Relaxed surfaces of S7Sc37Si30 (Cmm2)

Miller indices refer to the conventional cell with roughly a = 3.7 Å, b = 64.8 Å, c = 11.8 Å. A slab's termination, or an adsorbate's site, needn't be the most stable one. Unless it was free, the lattice is the bulk crystal's, which may come from another functional.

A (173) slab (28 S, 148 Sc and 120 Si atoms), relaxed in r2SCAN with the first 134 atoms held:
296
Lattice="16.1118 0 0 -7.3858 33.681 0 0 0 24.6228" pbc="T T F"
S 5.525 1.467 10.666
S 10.89 1.618 10.704
Sc 8.163 1.819 10.722
Si -1.241 6.395 10.742
Si 4.128 6.424 10.749
Si 9.493 6.397 10.735
S 0.247 1.503 10.767
Sc 13.678 1.721 10.833
Sc 2.876 1.92 10.832
Si 2.686 11.538 10.834
Si 8.06 11.536 10.836
Si 13.429 11.531 10.833
Sc 1.441 6.972 10.906
Sc 6.814 6.968 10.907
Sc 12.182 6.958 10.901
Si 1.249 16.673 10.928
Si 6.62 16.673 10.929
Si 11.991 16.673 10.93
Sc 0.001 12.102 10.997
Sc 5.373 12.103 10.999
Sc 10.745 12.1 10.999
Si -0.19 21.817 11.025
Si 5.181 21.809 11.022
Si 10.553 21.809 11.024
Sc -1.436 17.242 11.094
Sc 3.934 17.241 11.093
Sc 9.306 17.24 11.094
Si -1.639 26.999 11.122
Si 3.748 26.994 11.137
Si 9.114 26.952 11.119
Sc -2.874 22.383 11.189
Sc 2.495 22.383 11.189
Sc 7.867 22.368 11.185
Sc -4.325 27.477 11.26
Sc 1.052 27.457 11.26
Sc 6.438 27.462 11.277
Sc 0.205 3.975 11.442
Sc 5.554 3.972 11.42
Sc 10.931 3.989 11.431
Sc -1.244 9.061 11.511
Sc 4.127 9.075 11.516
Sc 9.498 9.06 11.512
Si 8.24 4.449 11.559
Si 13.627 4.447 11.574
Si 2.881 4.491 11.582
Sc -2.682 14.201 11.607
Sc 2.688 14.203 11.607
Sc 8.059 14.203 11.608
Si 1.441 9.635 11.677
Si 6.813 9.633 11.678
Si 12.182 9.626 11.675
Sc -4.12 19.342 11.704
Sc 1.248 19.342 11.701
Sc 6.62 19.34 11.702
Si 0.002 14.77 11.771
Si 5.374 14.77 11.772
Si 10.745 14.77 11.773
Sc -0.19 24.486 11.798
Sc 5.181 24.472 11.794
Sc 10.554 24.474 11.797
Sc -1.716 29.67 11.821
Si -1.436 19.912 11.867
Si 3.933 19.906 11.864
Si 9.307 19.906 11.867
Sc 9.109 29.525 11.86
S 1.011 29.849 11.913
Si -2.879 25.048 11.957
Si 2.499 25.046 11.964
Si 7.868 25.018 11.954
Sc 3.799 29.693 11.968
S 6.48 29.913 12.028
S -4.354 29.997 11.962
S 3.696 32.201 12.595
Sc 1.197 32.153 12.761
S 3.032 0.722 13.239
S 13.866 0.758 13.339
S 8.396 0.873 13.277
Sc 5.67 1.073 13.295
Si 12.378 5.65 13.315
Si 1.635 5.679 13.322
Si 7 5.652 13.308
Sc 11.185 0.975 13.406
Sc 0.382 1.175 13.405
Si 0.193 10.793 13.406
Si 5.567 10.791 13.409
Si 10.936 10.786 13.406
Sc -1.052 6.226 13.478
Sc 4.321 6.222 13.479
Sc 9.689 6.212 13.474
Si -1.245 15.928 13.501
Si 4.127 15.927 13.502
Si 9.498 15.927 13.502
Sc -2.492 11.356 13.57
Sc 2.88 11.357 13.571
Sc 8.252 11.354 13.572
Si -2.683 21.072 13.597
Si 2.688 21.063 13.595
Si 8.059 21.064 13.596
Sc 1.441 16.495 13.665
Sc 6.813 16.495 13.666
Sc 12.183 16.497 13.667
Si 1.255 26.248 13.709
Si 6.621 26.206 13.692
Si -4.132 26.254 13.695
Sc 0.002 21.637 13.761
Sc 5.373 21.623 13.758
Sc 10.744 21.637 13.762
Sc -1.441 26.711 13.833
Sc 3.945 26.717 13.849
Sc 9.294 26.732 13.833
Sc 3.061 3.226 13.993
Sc 8.438 3.244 14.004
Sc 13.824 3.23 14.015
Si 5.747 3.704 14.131
Si 11.134 3.701 14.147
Sc 1.634 8.329 14.088
Sc 7.005 8.315 14.084
Sc 12.374 8.315 14.084
Si 0.388 3.746 14.155
Si -1.052 8.889 14.25
Si 9.689 8.881 14.247
Sc 0.194 13.457 14.179
Sc 5.566 13.457 14.18
Sc 10.936 13.455 14.18
Si 4.32 8.888 14.251
Si -2.491 14.025 14.344
Si 2.88 14.025 14.345
Si 8.252 14.024 14.345
Sc -1.245 18.597 14.274
Sc 4.127 18.595 14.274
Sc 9.499 18.597 14.276
Sc -2.684 23.741 14.37
Sc 2.688 23.726 14.367
Sc 8.061 23.729 14.37
S 15.895 0.426 6.949
Sc 13.678 0.181 7.62
S 8.035 2.304 8.149
Si 1.327 7.104 8.084
Si 6.696 7.121 8.081
Si 12.063 7.125 8.082
S 2.812 2.289 8.246
S 13.369 2.45 8.237
Si -0.114 12.245 8.185
Si 5.256 12.247 8.184
Si 10.627 12.244 8.185
Si -1.556 17.379 8.279
Si 3.814 17.38 8.278
Si 9.186 17.378 8.278
Sc 0.123 2.373 8.397
Sc 10.63 2.563 8.411
Sc -1.389 7.708 8.397
Sc 3.971 7.713 8.405
Sc 9.34 7.711 8.402
Si -2.994 22.508 8.373
Si 2.374 22.521 8.375
Si 7.742 22.509 8.369
Sc 5.387 2.625 8.5
Sc 2.521 12.84 8.484
Sc 7.892 12.839 8.487
Sc 13.264 12.836 8.485
Si -4.401 27.638 8.467
Si 0.967 27.702 8.481
Si 6.345 27.707 8.502
Sc 1.08 17.974 8.58
Sc 6.451 17.97 8.578
Sc 11.823 17.97 8.579
Sc -0.358 23.101 8.677
Sc 5.012 23.103 8.68
Sc 10.383 23.084 8.668
Sc -1.768 28.17 8.736
Sc 3.622 28.152 8.732
Si 0.005 5.259 8.832
Si 10.73 5.271 8.84
Sc 8.99 28.163 8.752
Sc 2.696 4.734 8.893
Sc 8.04 4.745 8.876
Sc 13.418 4.803 8.898
Si 5.365 5.295 8.851
Sc 1.207 9.788 8.964
Sc 6.577 9.797 8.966
Sc 11.946 9.796 8.963
Si -1.471 10.442 8.954
Si 3.896 10.448 8.955
Si 9.266 10.446 8.956
Sc -0.236 14.922 9.06
Sc 5.134 14.922 9.061
Sc 10.505 14.921 9.062
Si -2.913 15.579 9.055
Si 2.457 15.581 9.055
Si 7.828 15.579 9.055
Si 1.02 20.717 9.15
Si 6.387 20.71 9.147
Sc -1.673 20.054 9.158
Sc 3.694 20.054 9.155
Sc 9.066 20.051 9.157
Si -4.35 20.708 9.152
Sc 7.64 25.163 9.249
Si 10.341 25.805 9.248
Sc -3.101 25.161 9.254
Sc 2.27 25.181 9.258
Si -0.402 25.844 9.256
Si 4.978 25.842 9.257
S 3.559 30.541 9.323
S -1.814 30.604 9.363
S 9.048 30.562 9.445
Sc -4.485 30.115 9.5
Sc 0.822 30.256 9.47
Sc 6.348 30.296 9.597
S 6.191 32.875 9.863
Sc 3.673 32.859 10.203
Si -3.94 19.187 14.433
Si 1.429 19.182 14.431
Si 6.802 19.181 14.433
Sc -4.23 28.822 14.389
Sc 6.582 28.774 14.42
S -1.526 29.18 14.436
Si -0.004 24.303 14.515
Si 5.364 24.284 14.517
Si 10.733 24.309 14.514
Sc 1.238 28.966 14.497
S 3.946 29.213 14.53
S 9.252 29.291 14.478
Sc -1.234 31.588 14.903
S 1.183 31.529 15.246
Sc 8.642 0.396 15.733
Sc 3.1 0.558 15.701
S 0.481 0.104 15.841
Sc 13.964 0.601 15.78
S 5.761 0.129 15.873
S 11.337 0.152 15.914
Si -0.846 4.901 16.035
Si 4.523 4.872 16.015
Si 9.89 4.86 16.011
Sc 1.858 5.545 16.024
Sc 7.226 5.517 16.016
Sc 12.596 5.549 16.019
Si 3.111 9.993 16.124
Si 8.48 9.983 16.121
Si 13.848 9.993 16.119
Sc 5.805 10.645 16.118
Sc 11.171 10.648 16.115
Sc 0.433 10.651 16.116
Si 1.67 15.123 16.217
Si 7.043 15.121 16.218
Si 12.412 15.123 16.218
Sc -1.008 15.782 16.212
Sc 4.364 15.779 16.212
Sc 9.735 15.781 16.213
Si 0.225 20.263 16.319
Si 5.598 20.26 16.32
Si 10.967 20.267 16.322
Sc -2.456 20.921 16.308
Sc 2.915 20.909 16.309
Sc 8.287 20.919 16.308
Si -1.272 25.438 16.406
Si 4.113 25.425 16.416
Si 9.477 25.446 16.412
Sc -3.958 26.02 16.371
Sc 1.421 25.974 16.381
Sc 6.792 25.995 16.376
Sc 0.499 2.543 16.514
Sc 5.863 2.537 16.516
Sc 11.248 2.54 16.544
Sc -0.886 7.619 16.609
Sc 4.486 7.603 16.599
Sc 9.852 7.596 16.598
Sc -2.324 12.731 16.695
Sc 3.047 12.731 16.696
Sc 8.418 12.726 16.694
Sc -1.305 28.102 16.726
Sc 4.056 28.112 16.725
Sc 9.405 28.142 16.68
Si 3.143 3.033 16.778
Si 8.518 2.988 16.771
Si 13.894 3.075 16.813
Sc -3.768 17.869 16.779
Sc 1.602 17.867 16.779
Sc 6.975 17.866 16.78
Si 1.755 8.196 16.905
Si 7.125 8.181 16.899
Si 12.487 8.196 16.901
Sc 0.135 23.006 16.863
Sc 5.515 23.003 16.867
Sc 10.878 23.017 16.862
Si 0.313 13.324 16.995
Si 5.685 13.321 16.995
Si 11.054 13.323 16.994
S -4.06 28.49 16.997
S 6.71 28.46 17.023
Si -1.133 18.461 17.085
Si 4.239 18.458 17.086
Si 9.61 18.462 17.086
S 1.336 28.383 17.08
Si -2.59 23.607 17.186
Si 2.788 23.59 17.186
Si 8.159 23.608 17.188

A (133) slab (28 S, 148 Sc and 120 Si atoms), relaxed in r2SCAN with the first 114 atoms held:
296
Lattice="16.1118 0 0 3.7397 32.5986 0 0 0 25.4427" pbc="T T F"
Si 2.686 11.922 10.825
Si 8.06 11.92 10.828
Si 13.429 11.915 10.826
Sc 5.373 12.505 10.899
Sc 10.745 12.502 10.9
Sc 16.113 12.504 10.898
Sc 2.688 14.675 11.168
Sc 8.059 14.675 11.169
Sc 13.429 14.673 11.169
Si 5.374 15.261 11.242
Si 10.745 15.261 11.242
Si 16.114 15.261 11.241
Si 6.621 26.857 11.333
Si 11.98 26.904 11.327
Si 17.367 26.901 11.343
Sc 3.945 27.386 11.407
Sc 9.294 27.398 11.389
Sc 14.671 27.378 11.392
Si 9.493 6.829 11.539
Si 14.871 6.829 11.547
Si 4.128 6.858 11.549
Sc 1.441 7.423 11.617
Sc 6.814 7.42 11.619
Sc 12.182 7.409 11.615
Sc 11.903 29.652 11.597
Sc 6.615 29.515 11.658
Sc 17.417 29.698 11.738
S 14.629 29.843 11.659
S 9.265 29.997 11.684
S 3.987 29.924 11.762
Sc 4.127 9.597 11.887
Sc 9.498 9.581 11.886
Sc 14.868 9.582 11.885
Si 1.441 10.175 11.959
Si 6.813 10.174 11.96
Si 12.182 10.166 11.957
Si 2.688 21.763 12.048
Si 8.059 21.764 12.05
Si 13.429 21.772 12.049
S 17.315 32.274 11.961
Sc 5.373 22.341 12.121
Sc 10.744 22.356 12.123
Sc 16.114 22.356 12.122
Sc 14.815 32.252 12.133
S 5.525 1.95 12.249
Sc 8.163 2.306 12.249
S 0.247 2.002 12.343
S 10.89 2.106 12.263
Sc 2.876 2.424 12.342
Sc 13.678 2.227 12.374
Sc 8.061 24.517 12.393
Sc 13.428 24.529 12.391
Sc 18.8 24.514 12.39
Si 5.375 25.079 12.462
Si 10.739 25.11 12.46
Si 16.118 25.108 12.467
Sc 5.554 4.542 12.599
Sc 16.317 4.55 12.62
Sc 10.931 4.561 12.607
Si 8.24 5.036 12.66
Si 13.627 5.036 12.676
Si 2.881 5.081 12.677
Si 4.127 16.677 12.767
Si 9.498 16.677 12.767
Si 14.867 16.677 12.766
Sc 6.813 17.263 12.84
Sc 12.183 17.265 12.84
Sc 17.553 17.263 12.839
Sc 4.127 19.433 13.109
Sc 9.499 19.435 13.111
Sc 14.867 19.434 13.108
Si 6.814 20.017 13.183
Si 12.183 20.023 13.182
Si 17.552 20.017 13.18
Si 5.567 11.59 13.486
Si 10.936 11.585 13.484
Si 16.305 11.591 13.483
Sc 2.88 12.175 13.557
Sc 8.252 12.172 13.558
Sc 13.62 12.174 13.556
Sc 5.566 14.345 13.827
Sc 10.936 14.343 13.827
Sc 16.306 14.345 13.826
Si 2.88 14.931 13.9
Si 8.252 14.931 13.9
Si 13.621 14.931 13.899
Si 4.127 26.527 13.991
Si 9.486 26.574 13.985
Si 14.874 26.571 14.001
Sc 12.177 27.048 14.05
Sc 6.801 27.068 14.047
Sc 17.564 27.056 14.065
Si 1.635 6.528 14.207
Si 7 6.499 14.197
Si 12.378 6.498 14.205
Sc 4.321 7.09 14.277
Sc 9.689 7.079 14.273
Sc 15.06 7.093 14.275
Sc 4.122 29.185 14.316
Sc 9.41 29.321 14.255
S 12.136 29.513 14.317
S 6.771 29.667 14.342
Sc 14.924 29.368 14.396
S 17.606 29.594 14.42
Sc 1.634 9.266 14.545
Sc 7.005 9.251 14.544
Sc 12.374 9.252 14.543
Si 4.32 9.844 14.618
Si 9.689 9.836 14.615
Si 15.06 9.845 14.617
S 14.822 31.943 14.619
Si 5.566 21.434 14.708
Si 10.935 21.442 14.707
Si 16.306 21.433 14.706
Si 3.82 17.275 7.377
Si 9.192 17.275 7.378
Si 14.562 17.277 7.379
Sc 6.45 17.951 7.615
Sc 11.821 17.953 7.616
Sc 17.191 17.955 7.615
Si 6.499 20.727 7.806
Si 11.873 20.729 7.807
Si 17.243 20.734 7.808
Sc 3.761 20.007 7.871
Sc 9.133 20.006 7.874
Sc 14.506 20.01 7.874
Si 5.256 12.197 8.097
Si 10.628 12.192 8.099
Si 15.998 12.193 8.098
Sc 2.521 12.83 8.299
Sc 7.894 12.829 8.302
Sc 13.265 12.825 8.301
Si 2.453 15.63 8.429
Si 7.826 15.628 8.43
Si 13.196 15.628 8.43
Sc 5.131 14.971 8.54
Sc 10.503 14.969 8.541
Sc 15.873 14.969 8.54
Si 9.208 27.134 8.606
Si 3.841 27.238 8.636
Si 14.579 27.205 8.615
Si 1.323 7.093 8.813
Si 6.696 7.121 8.805
Si 12.067 7.099 8.809
Sc 6.485 27.717 8.807
Sc 11.843 27.699 8.787
Sc 17.232 27.704 8.79
S 16.001 0.026 9.008
Sc 9.346 7.744 9.026
Sc 14.719 7.735 9.025
Sc 3.966 7.754 9.029
S 11.792 30.201 9.033
S 17.168 30.15 9.025
Si 3.895 10.543 9.144
Si 9.268 10.538 9.145
Si 14.64 10.533 9.143
S 6.563 30.201 9.118
Si 5.13 22.081 9.221
Si 10.503 22.078 9.223
Si 15.874 22.088 9.222
Sc 9.136 29.735 9.244
Sc 14.418 29.886 9.194
Sc 1.208 9.889 9.256
Sc 6.578 9.903 9.257
Sc 11.948 9.891 9.256
Sc 3.848 30.074 9.286
Sc 7.809 22.643 9.477
Sc 13.18 22.658 9.48
Sc 18.55 22.663 9.48
Sc 17.333 32.574 9.542
S 8.033 2.375 9.631
S 13.419 2.445 9.629
S 2.809 2.361 9.716
Si 7.832 25.442 9.656
Si 13.21 25.471 9.651
Si 18.585 25.492 9.659
Sc 10.653 2.606 9.841
Si 10.734 5.389 9.844
Si 16.113 5.379 9.848
Sc 10.506 24.842 9.764
Sc 5.132 24.853 9.756
Sc 15.876 24.863 9.762
Sc 16.226 2.406 9.889
Sc 5.384 2.751 9.927
Si 5.363 5.442 9.855
Sc 2.69 4.88 9.985
Sc 8.043 4.896 9.963
Sc 13.423 4.903 9.976
Si 6.619 16.981 10.12
Si 11.99 16.981 10.12
Si 17.36 16.982 10.119
Sc 3.911 17.601 10.168
Sc 9.283 17.6 10.169
Sc 14.653 17.603 10.168
Sc 6.597 19.749 10.435
Sc 11.97 19.752 10.436
Sc 17.338 19.752 10.434
Si 3.929 20.362 10.536
Si 9.303 20.359 10.54
Si 14.673 20.367 10.54
Sc 12.297 31.93 14.75
S 2.982 1.641 14.81
S 8.379 1.8 14.816
Sc 2.898 22.019 14.797
Sc 8.268 22.036 14.799
Sc 13.636 22.038 14.797
S 13.825 1.706 14.895
Sc 5.663 1.986 14.882
Sc 11.138 1.932 14.957
Sc 0.344 2.15 14.964
Sc 5.583 24.173 15.069
Sc 10.951 24.196 15.065
Sc 16.32 24.175 15.063
Si 2.879 24.759 15.106
Si 8.247 24.792 15.1
Si 13.618 24.795 15.111
Sc 3.054 4.242 15.242
Sc 8.422 4.248 15.259
Sc 13.823 4.269 15.265
Si 5.724 4.729 15.29
Si 11.105 4.749 15.308
Si 16.474 4.8 15.31
Sc 4.377 16.915 15.476
Sc 9.747 16.919 15.476
Sc 15.117 16.918 15.474
Si 7.055 16.306 15.584
Si 12.424 16.308 15.583
Si 17.795 16.307 15.582
Sc 7.066 19.125 15.755
Sc 12.432 19.127 15.753
Sc 17.805 19.122 15.752
Si 4.371 19.7 16.008
Si 9.74 19.708 16.01
Si 15.107 19.704 16.007
Sc 5.805 11.866 16.185
Sc 11.171 11.869 16.181
Sc 16.545 11.872 16.182
Si 3.112 11.227 16.295
Si 8.479 11.217 16.293
Si 13.847 11.229 16.289
Sc 3.053 14.012 16.427
Sc 8.424 14.006 16.425
Sc 13.794 14.012 16.426
Si 5.692 14.646 16.627
Si 11.06 14.649 16.626
Si 16.431 14.65 16.627
Sc 4.313 26.72 16.679
Sc 9.677 26.73 16.677
Sc 15.058 26.708 16.705
Sc 17.705 28.847 16.742
Sc 6.839 28.93 16.689
Si 6.999 26.195 16.796
Si 12.369 26.225 16.813
Si 17.749 26.153 16.801
Sc 12.39 29.081 16.78
Sc 1.85 6.822 16.9
Sc 7.212 6.789 16.895
Sc 12.583 6.829 16.893
Sc 9.835 31.658 16.945
Si 9.875 6.147 16.997
Si 4.511 6.152 17
Si 15.256 6.199 17.019
S 9.519 29.22 16.987
S 15.081 29.18 17.019
S 4.224 29.258 16.96
Sc 4.482 8.942 17.14
Sc 9.849 8.938 17.141
Sc 15.222 8.967 17.151
Sc 8.613 1.665 17.332
Sc 3.071 1.82 17.278
Sc 13.931 1.9 17.34
Si 1.753 9.579 17.349
Si 7.122 9.56 17.343
Si 12.484 9.581 17.345
S 12.265 31.638 17.326
Si 2.998 21.04 17.432
Si 8.368 21.055 17.429
Si 13.732 21.054 17.427
Sc 5.733 21.767 17.372
Sc 11.102 21.782 17.368
Sc 16.473 21.754 17.373
S 0.447 1.418 17.504
S 5.736 1.425 17.537
S 11.313 1.479 17.563
Sc 3.034 23.81 17.61
Sc 8.398 23.834 17.603
Sc 13.762 23.83 17.612
Sc 0.479 3.925 17.82
Sc 5.846 3.902 17.82
Sc 11.227 3.925 17.852
Si 5.67 24.512 17.862
Si 11.037 24.53 17.86
Si 16.411 24.486 17.868
Si 3.129 4.437 18.015
Si 8.502 4.398 18.019
Si 13.876 4.502 18.046

A (133) slab (28 S, 148 Sc and 120 Si atoms), relaxed in r2SCAN with the first 115 atoms held:
296
Lattice="16.1118 0 0 3.7397 32.5986 0 0 0 25.4467" pbc="T T F"
S 16.068 0.005 10.742
Si 3.934 10.505 10.739
Si 9.306 10.504 10.74
Si 14.675 10.496 10.738
Si 5.181 22.093 10.829
Si 10.553 22.094 10.83
Si 15.922 22.102 10.83
Sc 7.867 22.671 10.901
Sc 13.237 22.686 10.903
Sc 18.607 22.686 10.903
Sc 17.309 32.582 10.913
S 8.018 2.28 11.03
S 13.383 2.436 11.043
Sc 10.656 2.636 11.03
S 2.74 2.332 11.123
Sc 5.369 2.754 11.122
Sc 16.171 2.557 11.155
Sc 5.181 24.845 11.171
Sc 10.554 24.848 11.173
Sc 15.921 24.859 11.172
Si 7.868 25.409 11.243
Si 13.232 25.44 11.241
Si 18.611 25.439 11.248
Sc 2.698 4.88 11.4
Sc 8.047 4.872 11.379
Sc 13.424 4.891 11.387
Si 10.733 5.366 11.441
Si 5.374 5.411 11.457
Si 16.12 5.366 11.456
Si 6.62 17.007 11.547
Si 11.991 17.007 11.548
Si 17.36 17.007 11.547
Sc 3.934 17.593 11.62
Sc 9.306 17.593 11.621
Sc 14.676 17.595 11.62
Sc 6.62 19.763 11.889
Sc 11.992 19.765 11.891
Sc 17.36 19.765 11.888
Si 3.933 20.347 11.96
Si 9.307 20.348 11.964
Si 14.676 20.353 11.963
Si 2.686 11.922 12.264
Si 8.06 11.92 12.266
Si 13.429 11.915 12.264
Sc 5.373 12.505 12.338
Sc 10.745 12.502 12.339
Sc 16.113 12.504 12.336
Sc 2.688 14.675 12.607
Sc 8.059 14.675 12.608
Sc 13.429 14.673 12.607
Si 5.374 15.261 12.68
Si 10.745 15.261 12.681
Si 16.114 15.261 12.679
Si 6.621 26.857 12.771
Si 11.98 26.904 12.766
Si 17.367 26.901 12.781
Sc 3.945 27.386 12.846
Sc 9.294 27.398 12.827
Sc 14.671 27.378 12.83
Si 9.493 6.829 12.978
Si 14.871 6.829 12.985
Si 4.128 6.858 12.987
Sc 11.903 29.652 13.035
Sc 1.441 7.423 13.056
Sc 6.814 7.42 13.057
Sc 12.182 7.409 13.053
Sc 6.615 29.515 13.096
S 14.629 29.843 13.098
S 9.265 29.997 13.122
Sc 17.417 29.698 13.176
S 3.987 29.924 13.2
Sc 4.127 9.597 13.326
Sc 9.498 9.581 13.324
Sc 14.868 9.582 13.324
Si 1.441 10.175 13.397
Si 6.813 10.174 13.398
Si 12.182 10.166 13.396
S 17.315 32.274 13.4
Si 2.688 21.763 13.487
Si 8.059 21.764 13.488
Si 13.429 21.772 13.488
Sc 5.373 22.341 13.559
Sc 10.744 22.356 13.561
Sc 16.114 22.356 13.561
Sc 14.815 32.252 13.571
S 5.525 1.95 13.688
S 10.89 2.106 13.701
Sc 8.163 2.306 13.688
S 0.247 2.002 13.781
Sc 13.678 2.227 13.813
Sc 2.876 2.424 13.78
Sc 8.061 24.517 13.831
Sc 13.428 24.529 13.83
Sc 18.8 24.514 13.829
Si 5.375 25.079 13.901
Si 10.739 25.11 13.899
Si 16.118 25.108 13.906
Sc 5.554 4.542 14.037
Sc 10.931 4.561 14.045
Sc 16.317 4.55 14.058
Si 8.24 5.036 14.099
Si 13.627 5.036 14.114
Si 2.881 5.081 14.115
Si 4.127 16.677 14.205
Si 9.498 16.677 14.206
Si 14.867 16.677 14.205
Sc 6.813 17.263 14.279
Sc 12.183 17.265 14.278
Sc 17.553 17.263 14.278
Sc 4.127 19.433 14.547
Sc 9.499 19.435 14.549
Sc 14.867 19.434 14.546
Si 6.814 20.017 14.622
Si 12.183 20.023 14.621
Si 17.552 20.017 14.618
Si 11.725 27.462 7.406
Si 17.089 27.529 7.412
Si 6.356 27.576 7.433
Si 3.823 7.409 7.585
Si 9.197 7.438 7.578
Si 14.568 7.416 7.583
Sc 3.634 28.024 7.598
Sc 9.006 28.047 7.622
Sc 14.362 28.022 7.605
S 2.387 0.346 7.801
Sc 1.101 8.097 7.836
Sc 6.46 8.117 7.837
Sc 11.84 8.108 7.835
S 3.555 30.466 7.85
S 14.31 30.518 7.897
Si 6.502 10.891 8.016
Si 11.876 10.882 8.018
Si 17.247 10.875 8.019
S 9.09 30.529 7.961
Sc 3.768 10.158 8.077
Sc 9.137 10.176 8.075
Sc 14.509 10.16 8.076
Si 7.745 22.376 8.1
Si 13.121 22.366 8.101
Si 18.493 22.379 8.101
Sc 11.664 30.058 8.108
Sc 16.931 30.207 8.083
Sc 6.374 30.406 8.129
Sc 16.087 0.294 8.331
Sc 5.018 23.013 8.313
Sc 10.387 22.984 8.3
Sc 15.76 22.999 8.305
S 10.53 2.696 8.418
S 15.915 2.767 8.415
Si 4.993 25.819 8.445
Si 10.349 25.764 8.438
Si 15.726 25.787 8.432
S 5.304 2.683 8.504
Sc 7.648 25.142 8.545
Sc 13.152 2.934 8.621
Si 2.494 5.705 8.629
Si 13.227 5.716 8.629
Si 7.855 5.77 8.641
Sc 13.021 25.124 8.552
Sc 18.396 25.146 8.552
Sc 2.607 2.729 8.674
Sc 7.88 3.077 8.709
Sc 10.536 5.217 8.743
Sc 5.183 5.2 8.764
Sc 15.916 5.223 8.754
Si 3.809 17.292 8.82
Si 9.181 17.291 8.82
Si 14.551 17.291 8.821
Sc 6.446 17.929 9.02
Sc 11.818 17.927 9.02
Sc 17.188 17.932 9.021
Si 6.388 20.719 9.147
Si 11.762 20.713 9.154
Si 17.134 20.723 9.153
Sc 3.695 20.073 9.26
Sc 9.065 20.071 9.263
Sc 14.44 20.073 9.264
Si 5.128 12.235 9.436
Si 10.504 12.232 9.439
Si 15.873 12.228 9.435
Sc 2.435 12.812 9.691
Sc 7.807 12.813 9.694
Sc 13.18 12.809 9.693
Si 2.445 15.632 9.862
Si 7.817 15.631 9.863
Si 13.188 15.63 9.864
Sc 5.123 15.022 9.971
Sc 10.494 15.021 9.972
Sc 15.865 15.019 9.97
Si 3.77 27.209 10.148
Si 9.132 27.154 10.138
Si 14.495 27.189 10.133
Sc 6.44 27.719 10.199
Sc 11.792 27.692 10.188
Sc 17.175 27.671 10.179
Si 1.257 7.127 10.337
Si 11.989 7.143 10.333
Si 6.62 7.171 10.342
Sc 14.662 7.743 10.379
Sc 3.918 7.758 10.377
Sc 9.29 7.756 10.379
Sc 9.163 29.809 10.489
Sc 14.451 29.928 10.459
Sc 3.8 29.989 10.544
Sc 1.232 9.897 10.649
Sc 6.602 9.914 10.649
Sc 11.975 9.899 10.649
S 17.164 30.126 10.572
S 6.52 30.278 10.615
S 11.807 30.307 10.56
Si 5.571 11.58 14.909
Si 10.94 11.571 14.907
Si 16.308 11.581 14.906
Sc 2.902 12.192 15.012
Sc 8.274 12.187 15.013
Sc 13.642 12.188 15.011
Sc 5.589 14.339 15.279
Sc 10.959 14.335 15.278
Sc 16.329 14.339 15.278
Si 2.881 14.958 15.327
Si 8.253 14.956 15.328
Si 13.622 14.957 15.327
Sc 6.807 27.046 15.46
Sc 17.552 27.031 15.484
Sc 12.171 27.053 15.457
Sc 4.089 29.175 15.524
Sc 9.333 29.257 15.474
Si 4.132 26.485 15.589
Si 9.492 26.528 15.586
Si 14.863 26.551 15.599
Sc 14.893 29.398 15.561
Sc 4.366 7.103 15.686
Sc 9.733 7.073 15.685
Sc 15.101 7.106 15.679
S 6.718 29.586 15.745
Si 1.661 6.508 15.794
Si 7.03 6.473 15.784
Si 12.394 6.465 15.782
S 12.01 29.547 15.774
S 17.579 29.503 15.806
Sc 12.34 31.982 15.76
Sc 1.689 9.3 15.971
Sc 7.061 9.285 15.968
Sc 12.428 9.281 15.969
Sc 5.594 2.141 16.142
S 14.771 31.945 16.146
Sc 11.126 1.98 16.198
Sc 0.344 2.217 16.212
Si 4.369 9.865 16.227
Si 9.738 9.852 16.226
Si 15.106 9.864 16.224
Sc 2.921 22.031 16.19
Sc 8.292 22.042 16.19
Sc 13.662 22.051 16.187
S 2.969 1.735 16.346
Si 5.604 21.393 16.302
Si 10.974 21.402 16.301
Si 16.341 21.399 16.299
S 8.258 1.749 16.367
S 13.823 1.792 16.414
Sc 5.529 24.179 16.421
Sc 10.893 24.199 16.415
Sc 16.257 24.193 16.421
Sc 2.999 4.244 16.633
Sc 8.363 4.227 16.634
Si 8.17 24.833 16.637
Si 13.538 24.847 16.635
Si 18.913 24.807 16.643
Sc 13.743 4.246 16.669
Si 11.016 4.719 16.813
Si 5.644 4.764 16.814
Si 16.392 4.821 16.845
Sc 4.369 16.967 16.907
Sc 9.739 16.969 16.907
Sc 15.108 16.97 16.906
Si 7.047 16.309 17.017
Si 12.416 16.309 17.017
Si 17.786 16.311 17.017
Sc 6.98 19.108 17.147
Sc 12.348 19.112 17.146
Sc 17.717 19.11 17.145
Si 14.983 19.745 17.348
Si 4.244 19.739 17.35
Si 9.616 19.746 17.35
Si 3 11.215 17.643
Si 8.37 11.207 17.641
Si 13.737 11.21 17.64
Sc 5.739 11.935 17.574
Sc 11.105 11.93 17.573
Sc 16.477 11.935 17.573
Sc 3.05 13.99 17.833
Sc 8.421 13.985 17.832
Sc 13.791 13.986 17.831
Si 5.68 14.665 18.07
Si 11.05 14.663 18.069
Si 16.42 14.665 18.069
